Relaxed structures from a DFT study of S substituting for Ti at the (011) twin boundary in C54 TiSi2

They can include metastable forms and reference structures, such as a clean host or a free molecule. Learned potentials proposed many of the starting structures, and made any amorphous part.

A bicrystal and its third vector (SSi128Ti63), relaxed in r2SCAN:
192
Lattice="9.5577 5.9227 0.0027 -9.5577 5.9227 -0.0045 0.009 -0.0036 23.9363" pbc="T T T"
Ti -4.142 4.67 -0.003
Ti 0.636 4.672 0.001
Ti 5.414 4.669 0.004
Ti -5.417 7.632 -0.005
Ti -0.64 7.632 0.001
Ti 4.139 7.632 0.001
Ti 0.637 10.591 0
Si -3.002 2.645 1.151
Si 1.777 2.647 1.154
Si -6.557 5.607 1.151
Si -1.779 5.608 1.151
Si 2.999 5.607 1.155
Si 7.778 5.609 1.16
Si -3.002 8.57 1.154
Si 1.777 8.57 1.154
Si 0.604 0.647 1.991
Si -5.385 3.608 1.991
Si -0.606 3.607 1.989
Si 4.173 3.608 1.992
Si -4.175 6.569 1.99
Si 0.604 6.57 1.995
Si 5.38 6.57 1.993
Si -0.606 9.531 1.992
Ti -1.779 1.571 3.024
Ti -3.002 4.532 3.022
Ti 1.777 4.532 3.028
Ti 6.555 4.535 3.032
Ti -6.557 7.493 3.02
Ti -1.779 7.494 3.025
Ti 2.999 7.495 3.027
Ti 1.777 10.456 3.027
Si 0.59 2.501 3.974
Si -5.366 5.467 3.974
Si -0.591 5.468 3.976
Si 4.189 5.468 3.98
Si -4.191 8.43 3.978
Si 0.585 8.428 3.98
Si 5.367 8.427 3.98
Si -0.59 11.389 3.977
Si -1.788 3.512 5.012
Si 2.993 3.515 5.02
Si -7.77 6.478 5.011
Si -2.994 6.478 5.018
Si 1.786 6.481 5.023
Si 6.568 6.475 5.022
Si -1.786 9.443 5.021
Si 2.995 9.442 5.019
Ti -0.595 1.476 5.972
Ti -4.182 4.438 5.974
Ti 0.6 4.433 5.965
Ti 5.376 4.437 5.982
Ti -5.375 7.397 5.971
Ti -0.6 7.4 5.984
Ti 4.181 7.4 5.982
Ti 0.598 10.365 5.972
Si -2.988 2.399 6.93
Si 1.787 2.395 6.927
Si -1.787 5.35 6.916
Si -6.57 5.36 6.922
Si 2.993 5.355 6.922
Si 7.772 5.356 6.938
Si -2.993 8.322 6.923
Si 1.79 8.332 6.932
Si 0.593 0.447 7.967
Si -5.37 3.418 7.974
Si -0.581 3.411 7.973
Si 4.188 3.411 7.969
Si -4.194 6.367 7.984
Si 0.611 6.39 7.969
Si 5.378 6.362 7.975
Si -0.579 9.334 7.977
Ti -1.781 1.384 8.929
Ti -2.992 4.338 8.934
Ti 1.782 4.335 8.91
Ti 6.579 4.336 8.947
Ti -6.566 7.309 8.922
Ti -1.798 7.289 8.884
Ti 3.006 7.306 8.925
Ti 1.777 10.266 8.924
Si -0.575 5.212 9.811
Si 5.387 8.201 9.946
Si -0.602 11.189 9.946
Si 0.604 2.315 9.981
Si -5.405 5.252 9.956
Si 4.18 5.266 9.972
Si 0.534 8.214 9.989
Si -4.178 8.26 9.952
Si -3.137 6.214 10.743
Si -1.785 3.253 10.822
Si 2.994 3.277 10.805
Si -7.773 6.231 10.799
Si 1.789 6.223 10.779
Si 6.579 6.209 10.809
Si -1.651 9.149 10.804
Si 2.969 9.171 10.809
Ti -4.162 4.147 11.947
Ti -0.622 1.222 11.963
Ti 5.44 4.171 11.964
Ti 0.539 4.253 11.996
Ti -5.382 7.181 11.959
Ti 4.159 7.166 11.957
Ti 0.637 10.171 11.972
S -0.944 6.432 12.536
Si -1.85 3.186 13.119
Si 2.99 3.274 13.115
Si -7.76 6.237 13.113
Si 1.936 6.16 13.106
Si 6.59 6.202 13.119
Si 2.965 9.167 13.115
Si -1.627 9.278 13.123
Si -3.193 6.12 13.187
Si 0.602 2.294 13.959
Si -5.419 5.216 13.979
Si 4.204 5.252 13.965
Si -4.14 8.248 13.953
Si 5.377 8.187 13.977
Si 0.596 8.286 13.982
Si -0.562 11.229 14.01
Si -0.61 4.999 14.251
Ti -1.741 7.254 14.943
Ti -1.789 1.361 15.018
Ti -2.998 4.296 15.033
Ti 1.777 4.33 15.011
Ti 6.59 4.338 15.001
Ti -6.544 7.304 14.996
Ti 2.993 7.305 14.994
Ti 1.805 10.29 15.026
Si 0.609 6.405 15.936
Si 0.61 0.451 15.991
Si -5.369 3.406 15.963
Si 4.206 3.404 15.955
Si -4.179 6.357 15.954
Si 5.373 6.357 15.963
Si -0.567 9.339 15.95
Si -0.582 3.303 16.063
Si -2.991 2.374 17.024
Si 1.815 2.392 17.012
Si -1.771 5.349 17.015
Si 3.003 5.346 17.007
Si 7.779 5.349 17.012
Si -6.55 5.359 17.022
Si -2.96 8.298 16.984
Si 1.799 8.328 17.003
Ti -0.584 1.457 17.98
Ti -4.166 4.432 17.957
Ti 0.616 4.434 17.969
Ti 5.39 4.42 17.952
Ti -5.351 7.396 17.951
Ti -0.581 7.393 17.953
Ti 4.188 7.392 17.959
Ti 0.61 10.362 17.969
Si -1.773 3.504 18.92
Si 3.01 3.509 18.919
Si -7.751 6.472 18.922
Si -2.976 6.478 18.912
Si 1.8 6.48 18.911
Si 6.572 6.458 18.922
Si -1.773 9.432 18.911
Si 3.009 9.438 18.92
Si 0.609 2.5 19.963
Si -5.348 5.461 19.955
Si -0.573 5.462 19.956
Si 4.207 5.456 19.953
Si -4.171 8.422 19.955
Si 0.601 8.423 19.959
Si 5.38 8.42 19.958
Si -0.576 11.377 19.967
Ti -1.763 1.564 20.908
Ti -2.986 4.526 20.907
Ti 1.795 4.528 20.908
Ti 6.573 4.524 20.915
Ti -6.537 7.489 20.907
Ti -1.761 7.487 20.909
Ti 3.016 7.486 20.906
Ti 1.794 10.45 20.911
Si 0.622 0.64 21.946
Si -5.367 3.6 21.941
Si -0.589 3.602 21.943
Si 4.191 3.602 21.945
Si -4.155 6.564 21.945
Si 0.62 6.563 21.943
Si 5.397 6.562 21.943
Si -0.59 9.523 21.945
Si -2.986 2.638 22.78
Si 1.794 2.64 22.782
Si -6.539 5.601 22.779
Si -1.764 5.602 22.779
Si 3.017 5.6 22.783
Si 7.794 5.601 22.788
Si -2.982 8.563 22.783
Si 1.797 8.562 22.783
Ti -0.63 1.704 23.933
